Relaxed structures: amorphous SiO2/HfO2 with an oxide layer of 75% Sc and 25% Ce

Each slab has the added oxide between SiO2 below and HfO2 above. Learned potentials melted, quenched and relaxed it. DFT then relaxed only its middle, for up to 12 steps.

A slab (Ce2Hf24O109Sc6Si24), relaxed in r2SCAN:
165
Lattice="10.5 0 0 0 10.5 0 0 0 29" pbc="T T F"
O 7.008 1.477 5.475
O 7.602 4.289 5.508
O 7.91 9.407 5.56
O 3.692 1.853 5.675
O 8.846 6.849 5.733
O 3.615 4.779 5.775
O 2.352 7.379 5.851
O 5.194 10.15 5.879
O 0.074 8.82 6.083
Si 6.789 10.482 6.119
Si 7.038 2.917 6.245
O 2.514 9.981 6.177
Si 9.007 8.393 6.286
Si 3.836 0.393 6.429
Si 3.943 3.288 6.429
Si 7.943 5.652 6.38
Si 2.973 6.073 6.598
Si 1.629 8.667 6.571
O 6.534 6.389 6.692
O 5.534 3.272 6.785
O 1.665 5.462 7.349
O 8.116 2.613 7.411
O 4.109 6.675 7.604
O 2.869 3.189 7.659
O 8.678 5.124 7.744
O 6.96 10.434 7.74
O 8.649 8.45 7.884
O 3.984 0.674 8.034
O 0.127 3.354 7.963
Si 5.672 6.67 8.024
Si 1.584 4.051 8.127
O 1.655 8.47 8.197
Si 9.042 3.619 8.258
O 6.181 8.06 8.719
Si 7.398 9.168 8.66
O 5.913 5.393 8.992
Si 3.501 0.484 9.557
O 1.987 4.275 9.705
O 8.853 3.52 9.837
Si 1.488 8.645 9.79
O 2.242 10.06 9.967
O 2.798 1.836 10.121
O 7.952 9.472 10.151
O 4.657 3.658 10.266
O 10.463 8.74 10.294
O 4.806 0.068 10.391
Si 3.091 3.394 10.524
Si 5.355 5.101 10.499
O 2.255 7.543 10.626
O 8.489 7.04 11.022
Si 9.03 8.583 11.021
O 4.189 5.998 11.18
Si 9.178 3.284 11.399
O 6.664 5.11 11.438
O 0.155 2.754 11.728
O 8.003 2.342 11.921
Si 2.885 6.73 11.888
Si 4.92 0.16 12.025
Si 7.957 5.886 12.033
Sc 1.702 1.344 12.124
O 2.784 3.308 12.086
O 9.111 4.725 12.212
O 5.532 1.617 12.383
O 1.739 5.784 12.517
O 3.378 0.166 12.56
O 9.001 9.032 12.595
O 5.772 9.421 12.605
O 0.687 10.323 12.743
Si 6.938 2.001 13.084
Sc 1.265 3.974 13.143
O 3.384 7.699 13.068
O 7.605 6.464 13.496
O 7.465 0.664 13.831
O 0.71 8.056 13.821
Sc 2.602 9.28 13.822
Si 10.364 9.473 13.866
O 1.581 2.116 13.991
Ce 7.13 8.724 14.101
O 6.854 3.148 14.232
O 1.978 4.719 14.986
Sc 1.004 6.566 15.016
O 9.166 9.596 15.045
O 1.014 10.04 15.192
O 3.654 10.124 15.343
Ce 7.644 4.954 15.407
O 4.476 5.579 15.36
Sc 2.383 1.261 15.579
O 9.737 5.98 15.555
Sc 7.775 1.201 15.712
O 3.845 2.864 15.689
Si 3.41 4.422 15.666
O 6.387 9.582 15.804
O 8.973 2.794 15.852
O 6.694 6.729 16.19
O 1.102 7.592 16.799
Hf 10.367 9.72 16.911
Hf 4.837 9.922 17.021
O 0.926 1.318 17.095
O 6.191 1.314 17.115
O 6.038 4.348 17.277
Hf 4.997 6.254 17.287
O 8.877 0.679 17.393
O 3.399 4.632 17.358
O 3.999 8.062 17.354
O 3.575 1.035 17.506
O 0.668 4.497 17.461
O 8.642 4.697 17.515
O 9.084 8.155 17.513
Hf 10.011 2.826 17.613
Hf 10.06 6.295 17.699
Hf 4.82 2.75 17.75
O 1.08 9.671 18.542
O 6.291 9.625 18.574
Hf 2.422 7.993 18.825
Hf 7.446 0.909 18.917
Hf 2.105 0.982 18.935
O 6.329 6.409 18.856
Hf 7.629 8.106 18.948
Hf 7.296 4.54 18.97
Hf 2.063 4.551 18.969
O 1.05 6.395 19.12
O 1.008 2.723 19.204
O 6.236 2.715 19.232
O 8.757 2.71 19.247
O 3.525 2.845 19.342
O 3.58 6.268 19.3
O 8.808 6.309 19.41
O 3.447 9.758 19.403
O 8.659 9.81 19.517
O 2.366 1.036 21.038
O 7.616 1.019 21.037
O 2.367 4.53 21.031
O 7.616 4.52 21.032
O 2.366 8.038 21.035
O 7.616 8.023 21.035
O 4.896 1.027 21.23
O 10.146 1.03 21.233
O 4.895 4.527 21.227
O 10.145 4.527 21.233
O 4.895 8.03 21.229
O 10.143 8.032 21.235
Hf 3.78 2.778 21.516
Hf 9.031 2.777 21.519
Hf 3.784 6.279 21.513
Hf 9.033 6.276 21.518
Hf 3.779 9.78 21.52
Hf 9.029 9.779 21.522
Hf 1.116 1.032 22.625
Hf 6.365 1.022 22.622
Hf 1.121 4.53 22.619
Hf 6.368 4.522 22.617
Hf 1.118 8.033 22.622
Hf 6.366 8.023 22.62
O 2.414 2.785 22.993
O 5.219 2.775 23.044
O 7.66 2.771 22.99
O 10.47 2.782 23.049
O 2.417 6.282 22.985
O 5.223 6.276 23.041
O 7.665 6.267 22.99
O 10.476 6.282 23.044
O 2.412 9.784 22.995
O 5.218 9.775 23.048
O 7.66 9.768 22.996
O 10.469 9.784 23.051

A slab (Ce2Hf24O109Sc6Si24), relaxed in r2SCAN:
165
Lattice="10.5 0 0 0 10.5 0 0 0 29" pbc="T T F"
O 0.666 5.363 5.271
O 9.705 2.914 5.353
O 2.442 7.147 5.64
O 4.953 0.424 5.711
O 10.183 0.298 5.78
O 7.594 1.298 5.791
O 0.193 8.203 5.877
O 2.316 9.972 5.877
Si 9.18 1.547 6.129
Si 10.303 4.247 6.086
O 4.221 5.457 6.119
Si 0.956 6.766 6.094
O 5.508 2.968 6.247
O 4.506 8.368 6.339
Si 0.749 9.684 6.343
Si 6.073 1.426 6.393
O 6.653 5.391 6.384
Si 3.874 9.891 6.414
O 9.153 5.271 6.545
Si 3.725 6.947 6.576
Si 5.353 4.503 6.763
O 0.578 3.699 7.407
Si 7.882 5.614 7.39
O 9.308 1.839 7.728
O 0.909 6.389 7.693
O 6.154 0.969 7.959
O 7.91 7.113 8.04
O 0.769 9.697 7.976
O 3.804 10.355 7.978
O 3.369 6.848 8.173
O 5.13 4.514 8.385
Si 10.492 2.656 8.503
O 7.689 4.542 8.611
Si 4.909 0.551 8.928
O 1.204 1.643 8.881
Si 2.011 6.292 8.879
Si 0.975 0.079 9.308
Si 6.305 4.727 9.464
O 2.227 4.853 9.621
Si 7.751 7.063 9.671
O 4.527 1.859 9.778
O 9.914 3.333 9.876
O 5.464 9.892 9.898
O 6.343 6.261 9.974
O 1.595 7.305 10.092
O 2.223 10.193 10.231
O 10.123 10.399 10.185
O 8.981 6.38 10.441
O 7.624 8.478 10.423
O 6.144 3.743 10.729
O 7.668 0.488 10.917
Si 6.669 9.686 10.936
Si 4.935 2.613 11.137
Si 2.436 4.491 11.207
Si 9.212 0.366 11.419
Si 10.175 3.246 11.484
O 3.772 3.664 11.509
O 1.235 3.55 11.715
Si 1.858 7.317 11.7
Si 2.628 10.166 11.801
O 3.945 0.56 12.008
O 9.704 1.791 11.986
O 2.562 5.879 12.042
O 2.862 8.532 12.144
O 6.176 9.396 12.423
O 5.686 2.223 12.525
O 9.409 4.273 12.535
Ce 8.885 6.969 12.524
O 0.523 7.442 12.595
O 9.22 9.741 12.612
O 1.464 0.048 12.839
O 7.138 6.04 12.911
Sc 6.045 4.402 13.072
Hf 5.351 0.39 13.513
O 4.56 4.945 14.106
Si 9.114 4.113 14.18
Si 8.687 9.77 14.176
O 7.513 0.371 14.281
O 7.516 3.775 14.358
O 8.274 8.215 14.428
Sc 1.877 9.473 14.451
O 3.771 10.172 14.517
O 9.486 5.584 14.798
O 9.763 2.796 14.855
O 5.438 1.55 15.245
Hf 3.678 6.244 15.239
O 1.991 7.604 15.224
O 9.944 10.033 15.215
O 1.7 5.131 15.425
Sc 7.389 2.056 15.547
O 2.072 2.431 15.616
O 5.248 7.318 15.591
Sc 7.16 7.22 15.939
Sc 3.622 1.105 16.014
Hf 0.227 1.48 16.086
Hf 0.411 6.578 16.086
O 1.769 0.025 16.195
O 8.724 1.159 16.835
O 7.149 9.052 16.805
Hf 2.173 3.975 16.958
O 3.826 5.283 16.988
O 6.848 3.098 17.208
O 8.93 7.282 17.162
O 3.867 2.733 17.476
O 0.597 8.274 17.475
O 3.979 9.885 17.479
O 0.516 2.868 17.557
Hf 9.122 9.468 17.561
Sc 5.492 4.408 17.807
O 0.993 5.682 17.795
O 6.681 6.006 17.805
Hf 2.066 9.627 18.129
O 0.183 0.268 18.204
Hf 5.857 9.564 18.25
O 7.802 10.333 18.832
Ce 7.564 1.971 18.959
O 5.54 0.829 19.113
Hf 7.804 6.893 19.218
O 2.406 0.715 19.33
Hf 0.669 1.961 19.337
Hf 3.978 2.03 19.349
Hf 0.397 7.016 19.253
O 9.313 8.397 19.515
O 5.6 3.423 19.636
O 9.318 5.798 19.634
O 6.048 8.239 19.623
O 2.243 3.256 19.687
O 2.035 8.317 19.653
O 9.368 2.816 19.754
O 0.528 1.941 21.395
O 4.031 1.938 21.391
O 7.529 1.942 21.39
O 0.536 7.191 21.377
O 4.031 7.19 21.388
O 7.53 7.192 21.381
O 0.536 4.466 21.58
O 4.034 4.466 21.581
O 7.534 4.469 21.578
O 0.534 9.721 21.574
O 4.035 9.717 21.587
O 7.532 9.719 21.581
Hf 2.284 3.35 21.874
Hf 5.784 3.352 21.869
Hf 9.282 3.354 21.875
Hf 2.283 8.603 21.866
Hf 5.784 8.604 21.871
Hf 9.283 8.607 21.86
Hf 0.532 0.686 22.975
Hf 4.034 0.689 22.976
Hf 7.534 0.691 22.974
Hf 0.536 5.943 22.963
Hf 4.035 5.937 22.971
Hf 7.535 5.942 22.966
O 5.781 1.983 23.345
O 2.278 7.235 23.341
O 5.787 7.232 23.343
O 9.285 7.237 23.331
O 2.283 1.983 23.35
O 9.277 1.986 23.352
O 2.286 4.792 23.396
O 5.784 4.79 23.394
O 9.285 4.797 23.394
O 2.28 10.04 23.395
O 5.786 10.041 23.402
O 9.285 10.042 23.392

A slab (Ce2Hf24O109Sc6Si24), relaxed in r2SCAN:
165
Lattice="10.5 0 0 0 10.5 0 0 0 29" pbc="T T F"
O 6.724 8.22 5.149
O 9.567 7.525 5.17
O 1.742 6.793 5.626
O 4.538 7.1 5.67
Si 8.147 7.855 5.938
Si 0.199 6.823 6.148
Si 5.357 8.448 6.087
O 7.968 3.675 6.319
O 10.166 5.298 6.398
Si 3.17 6.574 6.398
O 4.016 9.436 6.429
O 6.979 1.038 6.611
O 5.403 3.307 6.599
O 3.407 5.007 6.65
O 8.493 9.266 6.72
O 7.877 6.436 6.783
Si 6.842 2.643 6.947
Si 8.683 5.002 7.004
O 6.141 8.973 7.444
Si 7.304 10.127 7.432
Si 4.506 4.257 7.565
O 0.11 7.643 7.55
O 3.148 7.397 7.803
Si 3.329 9.028 7.877
O 1.824 9.548 8.127
O 5.345 5.358 8.479
O 6.963 2.756 8.556
O 3.683 3.305 8.576
O 8.854 4.557 8.577
Si 0.592 8.653 8.714
O 7.638 0.006 8.958
O 9.391 1.949 9.204
O 4.172 9.455 9.193
O 10.077 9.801 9.197
Si 8.361 3.208 9.32
Si 9.029 0.413 9.658
O 1.104 7.814 9.996
Si 4.038 2.875 10.125
Si 5.484 5.498 10.097
O 4.684 1.366 10.201
O 7.014 5.839 10.417
Si 4.388 10.295 10.57
O 5.037 4.033 10.692
O 4.554 6.705 10.723
O 8.406 3.435 10.927
O 2.684 2.937 11.024
O 8.757 0.263 11.242
O 5.466 9.256 11.268
O 9.863 5.561 11.508
O 9.139 8.065 11.74
O 3.221 10.411 11.73
Ce 1.013 7.044 11.904
Si 5.008 7.787 11.88
Si 9.505 4.039 11.952
Sc 7.909 6.449 11.964
O 0.359 3.201 12.224
Si 1.955 3.614 12.297
O 2.032 5.24 12.3
Si 8.923 9.572 12.315
O 6.196 7.121 12.728
O 3.643 8.143 12.77
O 10.296 9.936 13.112
Si 3.455 9.751 13.233
O 8.583 4.385 13.28
O 7.64 9.509 13.326
O 2.618 3.108 13.69
O 1.054 7.704 14.042
O 4.77 10.308 13.989
O 2.108 9.982 14.161
Si 0.38 9.178 14.44
O 5.059 4.132 14.476
Si 7.724 8.718 14.757
O 9.34 2.45 14.941
Si 3.725 3.36 14.876
Si 8.97 4.002 14.86
O 9.314 8.375 14.876
O 7.169 7.252 15.209
O 10.178 5.015 15.317
Sc 5.654 5.779 15.484
O 3.918 6.762 15.508
O 3.847 1.867 15.577
Hf 5.365 0.469 15.836
O 7.694 4.552 15.761
O 7.186 9.835 15.826
Ce 1.992 6.344 15.863
O 0.333 10.048 15.855
Sc 2.183 0.525 16.056
O 3.07 4.209 16.107
Sc 8.607 1.127 16.201
Sc 8.963 6.501 16.221
O 6.815 1.919 16.325
O 3.714 9.866 16.377
O 0.245 7.312 16.62
O 5.771 5.331 17.513
O 9.033 2.526 17.712
O 1.693 2.467 17.768
Hf 7.087 3.668 17.776
O 2.225 7.78 17.824
O 8.672 7.805 17.838
O 5.487 0.068 17.944
O 8.982 5.139 17.922
O 5.44 7.955 17.949
O 8.965 10.363 17.88
O 5.202 2.886 18.047
O 1.698 5.121 17.979
Hf 0.107 8.911 17.958
O 1.772 10.298 17.959
Hf 3.377 3.691 18.157
Hf 0.072 3.789 18.343
Hf 3.774 9.031 18.294
Sc 7.114 9.059 18.343
O 7.187 2.329 19.423
Hf 5.494 6.415 19.366
Hf 1.757 1.116 19.491
Hf 8.872 1.133 19.48
Hf 5.374 1.346 19.492
Hf 8.816 6.442 19.493
Hf 1.962 6.504 19.481
O 0.162 7.544 19.482
O 3.453 2.27 19.645
O 3.665 5.002 19.715
O 0.079 2.336 19.763
O 7.115 5.001 19.788
O 3.721 7.524 19.791
O 7.127 7.567 19.803
O 0.095 10.24 19.894
O 3.639 10.288 19.893
O 7.167 10.343 19.938
O 0.087 5.013 19.956
O 1.873 0.902 21.569
O 5.385 0.903 21.566
O 8.878 0.909 21.566
O 1.882 6.152 21.561
O 5.377 6.154 21.564
O 8.877 6.157 21.561
O 1.879 3.622 21.757
O 5.378 3.625 21.754
O 8.878 3.63 21.761
O 1.876 8.875 21.758
O 5.378 8.876 21.763
O 8.877 8.88 21.757
Hf 0.129 4.741 22.044
Hf 3.628 4.74 22.044
Hf 7.127 4.743 22.044
Hf 3.627 9.989 22.049
Hf 0.127 9.995 22.05
Hf 7.128 9.995 22.051
Hf 5.379 2.157 23.148
Hf 1.877 7.402 23.147
Hf 8.877 7.407 23.146
Hf 1.877 2.155 23.152
Hf 8.878 2.156 23.153
Hf 5.377 7.404 23.15
O 0.125 0.861 23.527
O 3.63 0.86 23.518
O 7.132 0.862 23.526
O 0.13 6.11 23.515
O 3.628 6.108 23.519
O 7.127 6.111 23.518
O 0.129 3.304 23.576
O 3.629 3.302 23.574
O 7.125 3.305 23.573
O 0.126 8.552 23.574
O 3.624 8.55 23.577
O 7.128 8.553 23.576

A slab (Ce2Hf24O109Sc6Si24), relaxed in r2SCAN:
165
Lattice="10.5 0 0 0 10.5 0 0 0 29" pbc="T T F"
O 8.241 4.316 5.21
O 5.349 4.508 5.342
O 0.232 5.026 5.329
O 10.277 2.437 5.731
O 2.716 5.594 5.743
O 0.695 7.567 5.799
Si 9.689 3.949 5.915
Si 6.854 4.629 6.024
O 0.072 10.287 5.978
Si 1.188 6.043 6.146
O 8.18 1.117 6.171
O 2.595 9.152 6.158
Si 3.985 4.705 6.268
O 5.634 1.477 6.391
Si 9.772 1.103 6.529
O 3.477 3.138 6.506
O 6.851 6.189 6.534
Si 0.996 9.025 6.466
O 5.046 8.304 6.971
Si 7.044 1.832 7.086
Si 4.295 1.884 7.203
O 6.988 3.467 7.176
Si 3.743 9.258 7.307
O 3.729 0.395 7.521
O 9.613 4.097 7.542
O 4.532 5.652 7.518
Si 5.669 6.847 7.473
O 0.929 5.877 7.757
O 0.747 9.041 8.076
O 9.845 1.242 8.181
O 7.288 1.22 8.582
O 4.702 2.615 8.588
Si 10.188 5.199 8.581
O 3.22 8.6 8.7
O 8.946 6.193 8.865
O 6.398 7.083 8.898
Si 1.807 9.209 9.287
Si 8.707 1.287 9.371
O 1.846 0.327 9.593
Si 7.691 6.606 9.786
O 0.247 4.627 9.951
Si 4.839 2.073 10.135
O 8.518 2.684 10.248
O 8.939 10.476 10.282
O 5.211 0.523 10.542
O 7.416 5.22 10.634
O 1.446 8.39 10.615
O 8.08 7.882 10.703
Si 2.034 1.333 10.835
O 3.352 2.279 10.764
O 5.908 3.076 10.782
Si 7.394 3.636 10.995
O 0.847 2.404 11.104
Si 0.622 3.997 11.372
Si 8.483 9.325 11.369
O 1.895 4.797 11.949
O 7.127 9.938 12.038
Si 5.545 10.351 12.027
O 2.21 0.344 12.113
O 9.748 9.072 12.361
O 9.983 4.288 12.465
O 4.636 9.125 12.525
O 7.613 3.476 12.621
Ce 1.375 8.718 12.669
O 5.306 1.062 13.13
O 2.963 6.937 13.2
Si 2.504 5.362 13.342
Si 8.809 4.184 13.559
O 3.753 4.296 13.589
Ce 2.955 1.317 14.033
O 0.791 1.693 14.029
Sc 4.748 7.887 14.139
Sc 6.879 1.843 14.204
O 8.592 0.524 14.279
O 8.43 5.504 14.323
O 5.591 6.042 14.425
O 2.194 9.718 14.395
O 9.036 2.964 14.634
Si 9.83 1.505 14.711
Si 4.898 4.606 14.732
O 1.591 5.351 14.661
O 5.915 3.402 14.828
O 6.537 8.414 14.92
Sc 7.369 6.655 15.555
O 3.613 0.824 15.929
O 6.472 0.89 15.912
Sc 7.7 9.695 15.895
O 3.833 7.955 16.025
O 4.095 4.762 16.142
O 10.13 1.03 16.211
O 8.783 7.951 16.193
Sc 2.377 6.241 16.272
Sc 2.441 9.467 16.386
O 1.143 7.934 16.578
Hf 5.222 1.055 17.452
O 6.339 6.346 17.523
O 6.253 9.509 17.613
O 6.197 2.889 17.705
O 1.256 5.441 17.729
Hf 10.018 8.003 17.832
O 8.822 9.798 17.9
O 3.788 2.644 18.039
O 8.867 2.815 18.027
O 3.716 9.686 18.049
Hf 9.989 1.034 18.145
Hf 4.861 4.422 18.08
O 9.16 6.112 18.095
O 3.675 6.272 18.088
Hf 4.92 7.939 18.091
O 1.02 10.159 18.179
O 0.857 2.499 18.436
Hf 10.231 4.335 18.545
O 6.28 0.947 19.322
Hf 7.385 2.761 19.401
Hf 7.541 6.256 19.402
O 1.067 7.816 19.361
Hf 7.424 9.684 19.433
Hf 2.462 2.776 19.534
O 6.32 4.585 19.548
Hf 2.198 6.157 19.517
O 6.273 7.923 19.631
Hf 2.35 9.546 19.555
O 8.8 8.022 19.84
O 8.826 0.944 19.933
O 3.638 4.463 19.889
O 3.119 0.924 20.027
O 1.048 4.493 20.03
O 8.781 4.458 20.006
O 3.598 7.939 19.955
O 2.365 2.712 21.618
O 7.614 2.705 21.619
O 2.364 6.207 21.618
O 7.613 6.209 21.618
O 2.363 9.705 21.617
O 7.613 9.708 21.619
O 4.893 2.707 21.816
O 10.144 2.706 21.814
O 4.893 6.208 21.813
O 10.142 6.202 21.815
O 4.894 9.707 21.815
O 10.14 9.705 21.815
Hf 3.781 0.956 22.099
Hf 9.029 0.957 22.101
Hf 3.779 4.457 22.101
Hf 9.029 4.454 22.102
Hf 3.779 7.958 22.1
Hf 9.028 7.954 22.1
Hf 1.117 2.706 23.204
Hf 6.366 2.706 23.205
Hf 1.116 6.204 23.205
Hf 6.365 6.207 23.203
Hf 1.115 9.704 23.202
Hf 6.367 9.707 23.206
O 2.413 0.958 23.57
O 5.221 0.956 23.63
O 7.664 0.96 23.576
O 10.472 0.956 23.628
O 2.413 4.459 23.577
O 5.22 4.458 23.628
O 7.66 4.457 23.573
O 10.47 4.454 23.631
O 2.414 7.956 23.575
O 5.222 7.959 23.627
O 7.664 7.957 23.577
O 10.472 7.954 23.625

A slab (Ce2Hf24O109Sc6Si24), relaxed in r2SCAN:
165
Lattice="10.5 0 0 0 10.5 0 0 0 29" pbc="T T F"
O 6.974 1.133 5.24
O 4.211 0.313 5.421
O 9.504 0.503 5.43
O 8.792 3.213 5.43
O 1.548 0.157 5.464
Si 8.408 1.641 5.829
O 10.424 8.464 5.958
Si 5.689 0.572 6.091
Si 2.854 0.858 6.136
O 9.564 5.928 6.078
Si 0.152 10.073 6.123
O 3.076 2.492 6.211
Si 8.686 4.574 6.375
O 7.142 5.053 6.357
O 6.045 9.573 6.585
Si 9.586 7.378 6.855
O 4.683 4.481 6.973
O 8.088 7.968 6.954
O 5.433 1.809 7.127
Si 4.251 2.934 7.273
Si 5.97 5.375 7.42
O 8.391 1.663 7.463
O 5.741 6.997 7.499
Si 6.633 8.383 7.498
O 2.651 0.529 7.747
O 0.504 2.255 7.801
O 0.215 10.229 7.759
O 9.149 4.119 7.869
Si 9.465 2.589 8.265
Si 1.196 0.878 8.38
O 10.138 7.206 8.388
O 3.826 2.789 8.812
O 6.43 4.784 8.856
O 6.766 9.087 8.94
O 4.542 0.146 9.298
Si 3.489 1.389 9.633
O 9.425 2.093 9.796
O 1.853 1.018 9.851
O 6.973 1.107 9.929
Si 6.054 10.271 9.874
Si 0.078 7.311 9.956
O 1.436 8.143 10.238
Si 6.506 4.586 10.472
Si 8.096 1.974 10.73
O 0.169 5.814 10.669
O 9.293 8 10.733
O 7.647 3.516 10.843
O 5.171 3.902 11.02
O 3.782 1.742 11.16
O 6.706 5.995 11.255
Ce 3.371 8.421 11.368
O 5.711 9.779 11.354
O 3.175 6.293 11.598
Si 4.479 2.875 12.033
O 8.419 1.22 12.103
Si 10.494 5.414 12.244
Si 9.126 8.038 12.338
O 9.844 3.997 12.574
Si 6.363 6.795 12.65
O 5.086 7.754 12.613
O 9.699 9.476 12.848
O 3.484 3.871 12.856
Si 2.96 5.414 12.909
O 7.619 7.824 12.896
O 9.971 6.804 12.986
O 3.119 9.62 13.01
O 1.379 5.184 13.097
O 5.201 2.041 13.198
Si 8.937 0.35 13.386
O 2.151 1.666 13.466
Ce 5.462 10.259 13.601
Sc 0.685 2.921 13.714
O 6.175 5.733 13.872
O 10.127 1.185 14.094
O 7.61 10.41 14.199
O 3.577 6.044 14.272
Sc 1.464 10.452 14.336
Sc 3.646 2.406 14.822
Si 4.969 5.455 14.966
O 1.921 3.61 15.239
O 5.526 8.905 15.239
O 1.928 8.557 15.322
O 4.829 3.94 15.389
O 4.854 0.947 15.536
O 9.55 9.335 15.659
O 2.044 0.916 15.911
Sc 0.09 7.781 15.897
Sc 7.658 8.837 15.922
O 8.703 6.825 16.015
Sc 3.726 8.348 16.099
O 5.107 6.465 16.236
O 0.662 5.583 16.515
Si 1.668 4.273 16.655
O 9.002 3.253 16.894
O 7.285 0.075 17.093
Hf 8.986 5.225 17.143
Hf 5.318 0.852 17.486
O 3.631 9.972 17.502
O 2.872 4.905 17.558
O 1.081 3.116 17.674
Hf 8.612 1.441 17.84
O 6.877 8.038 17.797
Hf 1.971 1.039 17.861
O 3.731 2.178 17.944
O 0.377 8.03 17.92
O 10.476 0.596 18.039
O 3.508 7.454 18.03
O 6.699 2.317 18.053
O 7.279 5.259 18.23
Hf 5.583 6.528 18.195
Hf 1.607 6.426 18.544
O 10.119 5.397 18.808
O 5.07 4.932 19.33
O 5.386 10.229 19.284
Hf 3.495 3.636 19.416
Hf 3.61 9.035 19.414
Hf 10.421 9.335 19.424
O 1.903 10.16 19.427
Hf 0.238 3.645 19.547
Hf 6.77 3.671 19.489
Hf 7.141 9.106 19.498
O 8.6 10.483 19.453
O 8.809 2.771 19.719
O 1.866 4.929 19.877
O 5.358 7.701 19.925
O 1.828 2.353 19.951
O 1.865 7.722 20.02
O 8.851 7.982 19.968
O 5.198 2.56 20.071
O 0.062 3.689 21.61
O 3.554 3.689 21.607
O 7.066 3.687 21.61
O 0.061 8.938 21.603
O 3.558 8.937 21.602
O 7.066 8.937 21.604
O 0.059 1.161 21.805
O 3.556 1.16 21.802
O 7.062 1.16 21.799
O 0.058 6.408 21.803
O 3.56 6.409 21.802
O 7.058 6.408 21.799
Hf 1.808 2.276 22.093
Hf 5.309 2.274 22.086
Hf 8.811 2.278 22.091
Hf 1.808 7.523 22.084
Hf 5.31 7.524 22.087
Hf 8.809 7.525 22.085
Hf 0.058 4.938 23.196
Hf 3.557 4.938 23.194
Hf 7.059 4.94 23.193
Hf 0.059 10.185 23.19
Hf 3.558 10.185 23.189
Hf 7.061 10.189 23.189
O 1.808 0.831 23.62
O 5.31 0.833 23.612
O 8.808 0.835 23.619
O 1.811 3.642 23.57
O 5.306 3.643 23.558
O 8.814 3.643 23.568
O 1.807 6.085 23.617
O 5.31 6.085 23.62
O 8.805 6.087 23.617
O 1.811 8.889 23.559
O 5.31 8.892 23.558
O 8.812 8.892 23.56
